Relaxed structures from a DFT study of adsorbed atomic H on the (111) surface of Pt (Fm-3m); unreconstructed, with the A step (close-packed, with a square microfacet), on the vicinal (557) surface with terraces 13.6 Å wide, one H per 8.3 Å of step

They can include metastable forms, forms that only their symmetry keeps from distorting, and reference structures, such as a clean host or a free molecule. Many lattices were held, and may come from another functional.

A slab (28 Pt atoms), relaxed in PBEsol with the first 14 atoms held:
28
Lattice="2.7694 0 0 1.3847 13.7775 0 0 0 24.6" pbc="T T F"
Pt 3.462 9.394 5.486
Pt 2.077 11.76 5.88
Pt 2.077 0.348 6.273
Pt 0.692 2.714 6.667
Pt 2.077 5.08 7.061
Pt 3.462 7.445 7.454
Pt 2.077 9.811 7.848
Pt 3.462 12.177 8.241
Pt 0.692 0.765 8.635
Pt 2.077 3.131 9.029
Pt 0.692 5.497 9.422
Pt 2.077 7.863 9.816
Pt 3.462 10.229 10.21
Pt 2.077 12.595 10.603
Pt 2.077 1.2 10.969
Pt 0.692 3.597 11.353
Pt 2.077 5.98 11.796
Pt 3.462 8.273 12.211
Pt 2.077 10.63 12.545
Pt 3.462 13.001 12.926
Pt 0.692 1.599 13.288
Pt 2.077 4.008 13.638
Pt 0.692 6.349 14.316
Pt 2.077 8.673 14.587
Pt 3.462 10.997 14.923
Pt 2.077 13.316 15.301
Pt 2.077 1.833 15.66
Pt 0.692 4.13 15.908

A slab (1 H and 84 Pt atoms), relaxed in PBEsol with the first 42 atoms held:
85
Lattice="8.3082 0 0 4.1541 13.7775 0 0 0 24.6" pbc="T T F"
Pt 3.462 9.394 5.486
Pt 6.231 9.394 5.486
Pt 9 9.394 5.486
Pt 4.846 11.76 5.88
Pt 7.616 11.76 5.88
Pt 10.385 11.76 5.88
Pt 2.077 0.348 6.273
Pt 4.846 0.348 6.273
Pt 7.616 0.348 6.273
Pt 3.462 2.714 6.667
Pt 6.231 2.714 6.667
Pt 9 2.714 6.667
Pt 2.077 5.08 7.061
Pt 4.846 5.08 7.061
Pt 7.616 5.08 7.061
Pt 3.462 7.445 7.454
Pt 6.231 7.445 7.454
Pt 9 7.445 7.454
Pt 4.846 9.811 7.848
Pt 7.616 9.811 7.848
Pt 10.385 9.811 7.848
Pt 6.231 12.177 8.241
Pt 9 12.177 8.241
Pt 11.77 12.177 8.241
Pt 0.692 0.765 8.635
Pt 3.462 0.765 8.635
Pt 6.231 0.765 8.635
Pt 2.077 3.131 9.029
Pt 4.846 3.131 9.029
Pt 7.616 3.131 9.029
Pt 3.462 5.497 9.422
Pt 6.231 5.497 9.422
Pt 9 5.497 9.422
Pt 4.846 7.863 9.816
Pt 7.616 7.863 9.816
Pt 10.385 7.863 9.816
Pt 3.462 10.229 10.21
Pt 6.231 10.229 10.21
Pt 9 10.229 10.21
Pt 4.846 12.595 10.603
Pt 7.616 12.595 10.603
Pt 10.385 12.595 10.603
Pt 2.077 1.199 10.968
Pt 4.846 1.199 10.966
Pt 7.617 1.199 10.966
Pt 3.461 3.595 11.355
Pt 6.231 3.595 11.355
Pt 9.001 3.595 11.355
Pt 2.077 5.98 11.795
Pt 4.845 5.982 11.795
Pt 7.617 5.982 11.795
Pt 3.457 8.278 12.218
Pt 6.231 8.279 12.203
Pt 9.006 8.278 12.218
Pt 4.844 10.631 12.552
Pt 7.619 10.631 12.552
Pt 10.385 10.627 12.564
Pt 6.231 12.996 12.925
Pt 9.001 12.989 12.929
Pt 11.769 12.989 12.929
Pt 0.691 1.593 13.285
Pt 3.463 1.593 13.285
Pt 6.231 1.592 13.282
Pt 2.077 4.005 13.639
Pt 4.846 4.004 13.638
Pt 7.616 4.004 13.638
Pt 3.464 6.345 14.308
Pt 6.231 6.342 14.306
Pt 8.998 6.345 14.308
Pt 10.385 8.637 14.639
Pt 4.859 8.667 14.581
Pt 7.603 8.667 14.581
Pt 6.231 10.999 14.934
Pt 3.487 11.007 14.977
Pt 8.975 11.007 14.977
Pt 4.849 13.327 15.302
Pt 7.613 13.327 15.302
Pt 10.385 13.34 15.297
Pt 2.077 1.843 15.658
Pt 4.844 1.843 15.659
Pt 7.618 1.843 15.659
H 10.385 10.101 15.778
Pt 3.462 4.137 15.91
Pt 6.231 4.136 15.909
Pt 9 4.137 15.91

A slab (1 H and 84 Pt atoms), relaxed in PBEsol with the first 42 atoms held:
85
Lattice="8.3082 0 0 4.1541 13.7775 0 0 0 24.6" pbc="T T F"
Pt 3.462 9.394 5.486
Pt 6.231 9.394 5.486
Pt 9 9.394 5.486
Pt 4.846 11.76 5.88
Pt 7.616 11.76 5.88
Pt 10.385 11.76 5.88
Pt 2.077 0.348 6.273
Pt 4.846 0.348 6.273
Pt 7.616 0.348 6.273
Pt 3.462 2.714 6.667
Pt 6.231 2.714 6.667
Pt 9 2.714 6.667
Pt 2.077 5.08 7.061
Pt 4.846 5.08 7.061
Pt 7.616 5.08 7.061
Pt 3.462 7.445 7.454
Pt 6.231 7.445 7.454
Pt 9 7.445 7.454
Pt 4.846 9.811 7.848
Pt 7.616 9.811 7.848
Pt 10.385 9.811 7.848
Pt 6.231 12.177 8.241
Pt 9 12.177 8.241
Pt 11.77 12.177 8.241
Pt 0.692 0.765 8.635
Pt 3.462 0.765 8.635
Pt 6.231 0.765 8.635
Pt 2.077 3.131 9.029
Pt 4.846 3.131 9.029
Pt 7.616 3.131 9.029
Pt 3.462 5.497 9.422
Pt 6.231 5.497 9.422
Pt 9 5.497 9.422
Pt 4.846 7.863 9.816
Pt 7.616 7.863 9.816
Pt 10.385 7.863 9.816
Pt 3.462 10.229 10.21
Pt 6.231 10.229 10.21
Pt 9 10.229 10.21
Pt 4.846 12.595 10.603
Pt 7.616 12.595 10.603
Pt 10.385 12.595 10.603
Pt 2.077 1.2 10.969
Pt 4.846 1.199 10.97
Pt 7.616 1.2 10.969
Pt 3.46 3.597 11.354
Pt 6.233 3.597 11.354
Pt 9 3.597 11.354
Pt 2.074 5.983 11.8
Pt 4.846 5.983 11.792
Pt 7.619 5.983 11.8
Pt 3.459 8.277 12.216
Pt 6.234 8.277 12.216
Pt 9 8.274 12.226
Pt 4.846 10.632 12.545
Pt 7.617 10.626 12.549
Pt 10.384 10.626 12.549
Pt 6.233 12.999 12.924
Pt 9 12.995 12.923
Pt 11.768 12.999 12.924
Pt 0.692 1.598 13.289
Pt 3.462 1.596 13.287
Pt 6.231 1.596 13.287
Pt 2.075 4.008 13.642
Pt 4.846 4 13.637
Pt 7.618 4.008 13.642
Pt 3.473 6.341 14.304
Pt 6.22 6.341 14.304
Pt 9 6.319 14.353
Pt 4.846 8.675 14.589
Pt 7.589 8.69 14.633
Pt 10.412 8.69 14.633
Pt 3.464 11.007 14.927
Pt 6.229 11.007 14.927
Pt 9 11.019 14.924
Pt 4.846 13.32 15.3
Pt 7.614 13.322 15.302
Pt 10.387 13.322 15.302
H 9 7.779 15.455
Pt 2.08 1.83 15.66
Pt 4.846 1.831 15.662
Pt 7.613 1.83 15.66
Pt 3.464 4.127 15.909
Pt 6.229 4.127 15.909
Pt 9 4.109 15.925

A slab (1 H and 84 Pt atoms), relaxed in PBEsol with the first 42 atoms held:
85
Lattice="8.3082 0 0 4.1541 13.7775 0 0 0 24.6" pbc="T T F"
Pt 3.462 9.394 5.486
Pt 6.231 9.394 5.486
Pt 9 9.394 5.486
Pt 4.846 11.76 5.88
Pt 7.616 11.76 5.88
Pt 10.385 11.76 5.88
Pt 2.077 0.348 6.273
Pt 4.846 0.348 6.273
Pt 7.616 0.348 6.273
Pt 3.462 2.714 6.667
Pt 6.231 2.714 6.667
Pt 9 2.714 6.667
Pt 2.077 5.08 7.061
Pt 4.846 5.08 7.061
Pt 7.616 5.08 7.061
Pt 3.462 7.445 7.454
Pt 6.231 7.445 7.454
Pt 9 7.445 7.454
Pt 4.846 9.811 7.848
Pt 7.616 9.811 7.848
Pt 10.385 9.811 7.848
Pt 6.231 12.177 8.241
Pt 9 12.177 8.241
Pt 11.77 12.177 8.241
Pt 0.692 0.765 8.635
Pt 3.462 0.765 8.635
Pt 6.231 0.765 8.635
Pt 2.077 3.131 9.029
Pt 4.846 3.131 9.029
Pt 7.616 3.131 9.029
Pt 3.462 5.497 9.422
Pt 6.231 5.497 9.422
Pt 9 5.497 9.422
Pt 4.846 7.863 9.816
Pt 7.616 7.863 9.816
Pt 10.385 7.863 9.816
Pt 3.462 10.229 10.21
Pt 6.231 10.229 10.21
Pt 9 10.229 10.21
Pt 4.846 12.595 10.603
Pt 7.616 12.595 10.603
Pt 10.385 12.595 10.603
Pt 2.077 1.199 10.969
Pt 4.847 1.2 10.968
Pt 7.616 1.2 10.968
Pt 3.461 3.597 11.356
Pt 6.231 3.6 11.353
Pt 9.001 3.597 11.356
Pt 2.077 5.979 11.804
Pt 4.843 5.983 11.8
Pt 7.619 5.983 11.8
Pt 3.459 8.272 12.22
Pt 6.231 8.276 12.206
Pt 9.003 8.272 12.22
Pt 4.846 10.63 12.544
Pt 7.617 10.63 12.544
Pt 10.385 10.624 12.55
Pt 6.231 12.998 12.925
Pt 9.002 12.997 12.924
Pt 11.768 12.997 12.924
Pt 0.691 1.592 13.287
Pt 3.463 1.592 13.287
Pt 6.231 1.596 13.285
Pt 2.077 3.997 13.646
Pt 4.847 4.003 13.639
Pt 7.615 4.003 13.639
Pt 3.497 6.331 14.342
Pt 8.965 6.331 14.342
Pt 6.231 6.351 14.315
Pt 4.863 8.689 14.585
Pt 7.599 8.689 14.585
Pt 10.385 8.714 14.625
Pt 3.466 11.004 14.928
Pt 6.231 11.009 14.929
Pt 8.996 11.004 14.928
H 10.385 7.025 15.329
Pt 4.845 13.314 15.3
Pt 7.617 13.314 15.3
Pt 10.385 13.316 15.301
Pt 2.077 1.818 15.66
Pt 4.848 1.821 15.66
Pt 7.614 1.821 15.66
Pt 3.465 4.1 15.92
Pt 6.231 4.122 15.91
Pt 8.997 4.1 15.92

A slab (1 H and 84 Pt atoms), relaxed in PBEsol with the first 42 atoms held:
85
Lattice="8.3082 0 0 4.1541 13.7775 0 0 0 24.6" pbc="T T F"
Pt 3.462 9.394 5.486
Pt 6.231 9.394 5.486
Pt 9 9.394 5.486
Pt 4.846 11.76 5.88
Pt 7.616 11.76 5.88
Pt 10.385 11.76 5.88
Pt 2.077 0.348 6.273
Pt 4.846 0.348 6.273
Pt 7.616 0.348 6.273
Pt 3.462 2.714 6.667
Pt 6.231 2.714 6.667
Pt 9 2.714 6.667
Pt 2.077 5.08 7.061
Pt 4.846 5.08 7.061
Pt 7.616 5.08 7.061
Pt 3.462 7.445 7.454
Pt 6.231 7.445 7.454
Pt 9 7.445 7.454
Pt 4.846 9.811 7.848
Pt 7.616 9.811 7.848
Pt 10.385 9.811 7.848
Pt 6.231 12.177 8.241
Pt 9 12.177 8.241
Pt 11.77 12.177 8.241
Pt 0.692 0.765 8.635
Pt 3.462 0.765 8.635
Pt 6.231 0.765 8.635
Pt 2.077 3.131 9.029
Pt 4.846 3.131 9.029
Pt 7.616 3.131 9.029
Pt 3.462 5.497 9.422
Pt 6.231 5.497 9.422
Pt 9 5.497 9.422
Pt 4.846 7.863 9.816
Pt 7.616 7.863 9.816
Pt 10.385 7.863 9.816
Pt 3.462 10.229 10.21
Pt 6.231 10.229 10.21
Pt 9 10.229 10.21
Pt 4.846 12.595 10.603
Pt 7.616 12.595 10.603
Pt 10.385 12.595 10.603
Pt 2.076 1.199 10.975
Pt 4.847 1.199 10.975
Pt 7.616 1.2 10.968
Pt 3.462 3.591 11.358
Pt 6.231 3.591 11.353
Pt 9.001 3.591 11.353
Pt 2.078 5.978 11.794
Pt 4.845 5.978 11.794
Pt 7.616 5.98 11.791
Pt 3.462 8.276 12.21
Pt 6.231 8.275 12.209
Pt 9.001 8.275 12.209
Pt 4.846 10.632 12.545
Pt 7.616 10.631 12.545
Pt 10.386 10.632 12.545
Pt 6.232 13.001 12.926
Pt 9 13.001 12.926
Pt 11.77 13.006 12.923
Pt 0.697 1.599 13.305
Pt 3.462 1.599 13.314
Pt 6.226 1.599 13.305
Pt 2.076 4.003 13.641
Pt 4.847 4.003 13.641
Pt 7.616 4.006 13.628
Pt 3.462 6.346 14.311
Pt 6.231 6.349 14.305
Pt 9.001 6.349 14.305
Pt 4.846 8.671 14.585
Pt 7.616 8.672 14.584
Pt 10.385 8.671 14.585
Pt 3.462 10.991 14.922
Pt 6.229 10.99 14.924
Pt 9.003 10.99 14.924
Pt 4.845 13.306 15.299
Pt 7.616 13.296 15.297
Pt 10.387 13.306 15.299
Pt 2.05 1.806 15.713
Pt 4.874 1.806 15.713
Pt 7.616 1.828 15.673
Pt 6.249 4.14 15.9
Pt 8.983 4.14 15.9
Pt 3.462 4.171 15.91
H 3.462 2.474 16.723

A slab (1 H and 84 Pt atoms), relaxed in PBEsol with the first 42 atoms held:
85
Lattice="8.3082 0 0 4.1541 13.7775 0 0 0 24.6" pbc="T T F"
Pt 3.462 9.394 5.486
Pt 6.231 9.394 5.486
Pt 9 9.394 5.486
Pt 4.846 11.76 5.88
Pt 7.616 11.76 5.88
Pt 10.385 11.76 5.88
Pt 2.077 0.348 6.273
Pt 4.846 0.348 6.273
Pt 7.616 0.348 6.273
Pt 3.462 2.714 6.667
Pt 6.231 2.714 6.667
Pt 9 2.714 6.667
Pt 2.077 5.08 7.061
Pt 4.846 5.08 7.061
Pt 7.616 5.08 7.061
Pt 3.462 7.445 7.454
Pt 6.231 7.445 7.454
Pt 9 7.445 7.454
Pt 4.846 9.811 7.848
Pt 7.616 9.811 7.848
Pt 10.385 9.811 7.848
Pt 6.231 12.177 8.241
Pt 9 12.177 8.241
Pt 11.77 12.177 8.241
Pt 0.692 0.765 8.635
Pt 3.462 0.765 8.635
Pt 6.231 0.765 8.635
Pt 2.077 3.131 9.029
Pt 4.846 3.131 9.029
Pt 7.616 3.131 9.029
Pt 3.462 5.497 9.422
Pt 6.231 5.497 9.422
Pt 9 5.497 9.422
Pt 4.846 7.863 9.816
Pt 7.616 7.863 9.816
Pt 10.385 7.863 9.816
Pt 3.462 10.229 10.21
Pt 6.231 10.229 10.21
Pt 9 10.229 10.21
Pt 4.846 12.595 10.603
Pt 7.616 12.595 10.603
Pt 10.385 12.595 10.603
Pt 2.078 1.197 10.968
Pt 4.846 1.197 10.968
Pt 7.616 1.198 10.96
Pt 3.462 3.595 11.353
Pt 6.231 3.593 11.354
Pt 9 3.593 11.354
Pt 2.077 5.98 11.796
Pt 4.846 5.98 11.796
Pt 7.616 5.982 11.796
Pt 3.462 8.276 12.212
Pt 6.229 8.281 12.207
Pt 9.003 8.281 12.207
Pt 7.616 10.634 12.544
Pt 4.836 10.631 12.566
Pt 10.396 10.631 12.566
Pt 6.23 12.994 12.928
Pt 9.002 12.994 12.928
Pt 11.77 12.982 12.943
Pt 0.689 1.586 13.282
Pt 3.462 1.593 13.284
Pt 6.235 1.586 13.282
Pt 2.077 4.003 13.637
Pt 4.847 4.003 13.637
Pt 7.616 4.003 13.636
Pt 6.231 6.347 14.305
Pt 9.001 6.347 14.305
Pt 3.462 6.35 14.312
Pt 4.853 8.669 14.586
Pt 7.616 8.674 14.585
Pt 10.379 8.669 14.586
Pt 6.237 10.998 14.929
Pt 8.995 10.998 14.929
Pt 3.462 10.987 15.032
Pt 4.852 13.325 15.309
Pt 7.616 13.322 15.302
Pt 10.38 13.325 15.309
Pt 2.078 1.839 15.653
Pt 4.846 1.839 15.653
Pt 7.616 1.835 15.656
Pt 3.462 4.135 15.907
Pt 6.232 4.132 15.906
Pt 8.999 4.132 15.906
H 3.462 10.732 16.565

A slab (1 H and 84 Pt atoms), relaxed in PBEsol with the first 42 atoms held:
85
Lattice="8.3082 0 0 4.1541 13.7775 0 0 0 24.6" pbc="T T F"
Pt 3.462 9.394 5.486
Pt 6.231 9.394 5.486
Pt 9 9.394 5.486
Pt 4.846 11.76 5.88
Pt 7.616 11.76 5.88
Pt 10.385 11.76 5.88
Pt 2.077 0.348 6.273
Pt 4.846 0.348 6.273
Pt 7.616 0.348 6.273
Pt 3.462 2.714 6.667
Pt 6.231 2.714 6.667
Pt 9 2.714 6.667
Pt 2.077 5.08 7.061
Pt 4.846 5.08 7.061
Pt 7.616 5.08 7.061
Pt 3.462 7.445 7.454
Pt 6.231 7.445 7.454
Pt 9 7.445 7.454
Pt 4.846 9.811 7.848
Pt 7.616 9.811 7.848
Pt 10.385 9.811 7.848
Pt 6.231 12.177 8.241
Pt 9 12.177 8.241
Pt 11.77 12.177 8.241
Pt 0.692 0.765 8.635
Pt 3.462 0.765 8.635
Pt 6.231 0.765 8.635
Pt 2.077 3.131 9.029
Pt 4.846 3.131 9.029
Pt 7.616 3.131 9.029
Pt 3.462 5.497 9.422
Pt 6.231 5.497 9.422
Pt 9 5.497 9.422
Pt 4.846 7.863 9.816
Pt 7.616 7.863 9.816
Pt 10.385 7.863 9.816
Pt 3.462 10.229 10.21
Pt 6.231 10.229 10.21
Pt 9 10.229 10.21
Pt 4.846 12.595 10.603
Pt 7.616 12.595 10.603
Pt 10.385 12.595 10.603
Pt 2.077 1.199 10.969
Pt 4.846 1.198 10.97
Pt 7.616 1.198 10.97
Pt 6.231 3.587 11.348
Pt 3.463 3.592 11.357
Pt 8.999 3.592 11.357
Pt 2.077 5.969 11.794
Pt 4.85 5.967 11.797
Pt 7.613 5.967 11.797
Pt 3.463 8.269 12.206
Pt 6.231 8.268 12.21
Pt 9 8.269 12.206
Pt 4.847 10.627 12.544
Pt 7.615 10.627 12.544
Pt 10.385 10.629 12.545
Pt 6.231 12.996 12.927
Pt 9 12.997 12.925
Pt 11.77 12.997 12.925
Pt 0.692 1.597 13.288
Pt 3.462 1.597 13.288
Pt 6.231 1.6 13.287
Pt 2.077 4.004 13.657
Pt 4.842 4.007 13.654
Pt 7.62 4.007 13.654
Pt 3.465 6.348 14.301
Pt 6.231 6.348 14.318
Pt 8.998 6.348 14.301
Pt 4.845 8.674 14.584
Pt 7.617 8.674 14.584
Pt 10.385 8.672 14.58
Pt 3.465 10.994 14.925
Pt 6.231 10.993 14.926
Pt 8.998 10.994 14.925
Pt 4.844 13.312 15.3
Pt 7.618 13.312 15.3
Pt 10.385 13.305 15.295
Pt 2.077 1.815 15.652
Pt 4.847 1.829 15.657
Pt 7.616 1.829 15.657
Pt 6.231 4.125 15.919
Pt 3.477 4.146 15.954
Pt 8.986 4.146 15.954
H 2.077 4.628 16.897

A slab (1 H and 84 Pt atoms), relaxed in PBEsol with the first 42 atoms held:
85
Lattice="8.3082 0 0 4.1541 13.7775 0 0 0 24.6" pbc="T T F"
Pt 3.462 9.394 5.486
Pt 6.231 9.394 5.486
Pt 9 9.394 5.486
Pt 4.846 11.76 5.88
Pt 7.616 11.76 5.88
Pt 10.385 11.76 5.88
Pt 2.077 0.348 6.273
Pt 4.846 0.348 6.273
Pt 7.616 0.348 6.273
Pt 3.462 2.714 6.667
Pt 6.231 2.714 6.667
Pt 9 2.714 6.667
Pt 2.077 5.08 7.061
Pt 4.846 5.08 7.061
Pt 7.616 5.08 7.061
Pt 3.462 7.445 7.454
Pt 6.231 7.445 7.454
Pt 9 7.445 7.454
Pt 4.846 9.811 7.848
Pt 7.616 9.811 7.848
Pt 10.385 9.811 7.848
Pt 6.231 12.177 8.241
Pt 9 12.177 8.241
Pt 11.77 12.177 8.241
Pt 0.692 0.765 8.635
Pt 3.462 0.765 8.635
Pt 6.231 0.765 8.635
Pt 2.077 3.131 9.029
Pt 4.846 3.131 9.029
Pt 7.616 3.131 9.029
Pt 3.462 5.497 9.422
Pt 6.231 5.497 9.422
Pt 9 5.497 9.422
Pt 4.846 7.863 9.816
Pt 7.616 7.863 9.816
Pt 10.385 7.863 9.816
Pt 3.462 10.229 10.21
Pt 6.231 10.229 10.21
Pt 9 10.229 10.21
Pt 4.846 12.595 10.603
Pt 7.616 12.595 10.603
Pt 10.385 12.595 10.603
Pt 2.075 1.196 10.969
Pt 4.846 1.196 10.967
Pt 7.618 1.196 10.969
Pt 3.462 3.591 11.354
Pt 6.231 3.591 11.354
Pt 9 3.591 11.352
Pt 2.077 5.974 11.795
Pt 4.846 5.974 11.794
Pt 7.616 5.974 11.795
Pt 3.462 8.275 12.207
Pt 6.231 8.275 12.207
Pt 9 8.277 12.206
Pt 4.846 10.629 12.561
Pt 7.612 10.63 12.553
Pt 10.389 10.63 12.553
Pt 6.228 12.988 12.937
Pt 9 12.992 12.922
Pt 11.773 12.988 12.937
Pt 0.692 1.578 13.296
Pt 3.462 1.588 13.287
Pt 6.231 1.588 13.287
Pt 2.076 3.995 13.635
Pt 4.846 3.999 13.637
Pt 7.617 3.995 13.635
Pt 3.459 6.339 14.305
Pt 6.234 6.339 14.305
Pt 9 6.342 14.303
Pt 4.846 8.649 14.579
Pt 7.619 8.663 14.584
Pt 10.382 8.663 14.584
Pt 9 10.993 14.933
Pt 3.428 10.968 14.966
Pt 6.265 10.968 14.966
Pt 4.846 13.342 15.348
Pt 7.63 13.325 15.302
Pt 10.371 13.325 15.302
Pt 2.081 1.838 15.664
Pt 4.846 1.84 15.664
Pt 7.612 1.838 15.664
Pt 3.461 4.134 15.907
Pt 6.232 4.134 15.907
Pt 9 4.131 15.905
H 4.846 11.621 15.992

A slab (1 H and 84 Pt atoms), relaxed in PBEsol with the first 42 atoms held:
85
Lattice="8.3082 0 0 4.1541 13.7775 0 0 0 24.6" pbc="T T F"
Pt 3.462 9.394 5.486
Pt 6.231 9.394 5.486
Pt 9 9.394 5.486
Pt 4.846 11.76 5.88
Pt 7.616 11.76 5.88
Pt 10.385 11.76 5.88
Pt 2.077 0.348 6.273
Pt 4.846 0.348 6.273
Pt 7.616 0.348 6.273
Pt 3.462 2.714 6.667
Pt 6.231 2.714 6.667
Pt 9 2.714 6.667
Pt 2.077 5.08 7.061
Pt 4.846 5.08 7.061
Pt 7.616 5.08 7.061
Pt 3.462 7.445 7.454
Pt 6.231 7.445 7.454
Pt 9 7.445 7.454
Pt 4.846 9.811 7.848
Pt 7.616 9.811 7.848
Pt 10.385 9.811 7.848
Pt 6.231 12.177 8.241
Pt 9 12.177 8.241
Pt 11.77 12.177 8.241
Pt 0.692 0.765 8.635
Pt 3.462 0.765 8.635
Pt 6.231 0.765 8.635
Pt 2.077 3.131 9.029
Pt 4.846 3.131 9.029
Pt 7.616 3.131 9.029
Pt 3.462 5.497 9.422
Pt 6.231 5.497 9.422
Pt 9 5.497 9.422
Pt 4.846 7.863 9.816
Pt 7.616 7.863 9.816
Pt 10.385 7.863 9.816
Pt 3.462 10.229 10.21
Pt 6.231 10.229 10.21
Pt 9 10.229 10.21
Pt 4.846 12.595 10.603
Pt 7.616 12.595 10.603
Pt 10.385 12.595 10.603
Pt 2.075 1.205 10.97
Pt 4.846 1.205 10.971
Pt 7.618 1.205 10.97
Pt 3.466 3.601 11.351
Pt 6.227 3.601 11.351
Pt 9 3.607 11.371
Pt 2.079 5.981 11.801
Pt 4.846 5.985 11.797
Pt 7.614 5.981 11.801
Pt 3.461 8.282 12.21
Pt 6.232 8.282 12.21
Pt 9 8.282 12.209
Pt 4.846 10.642 12.543
Pt 7.616 10.642 12.545
Pt 10.385 10.642 12.545
Pt 6.23 13.017 12.923
Pt 9 13.016 12.923
Pt 11.771 13.017 12.923
Pt 0.692 1.62 13.292
Pt 3.46 1.622 13.285
Pt 6.233 1.622 13.285
Pt 4.846 4.031 13.647
Pt 2.069 4.03 13.669
Pt 7.624 4.03 13.669
Pt 3.463 6.381 14.315
Pt 6.23 6.381 14.315
Pt 9 6.368 14.313
Pt 4.846 8.706 14.586
Pt 7.618 8.703 14.584
Pt 10.383 8.703 14.584
Pt 3.463 11.03 14.923
Pt 6.23 11.03 14.923
Pt 9 11.031 14.923
Pt 4.846 13.355 15.298
Pt 7.615 13.353 15.291
Pt 10.386 13.353 15.291
Pt 2.08 1.868 15.662
Pt 4.846 1.868 15.659
Pt 7.612 1.868 15.662
Pt 3.468 4.169 15.917
Pt 6.225 4.169 15.917
Pt 9 4.179 15.987
H 9 4.243 17.552
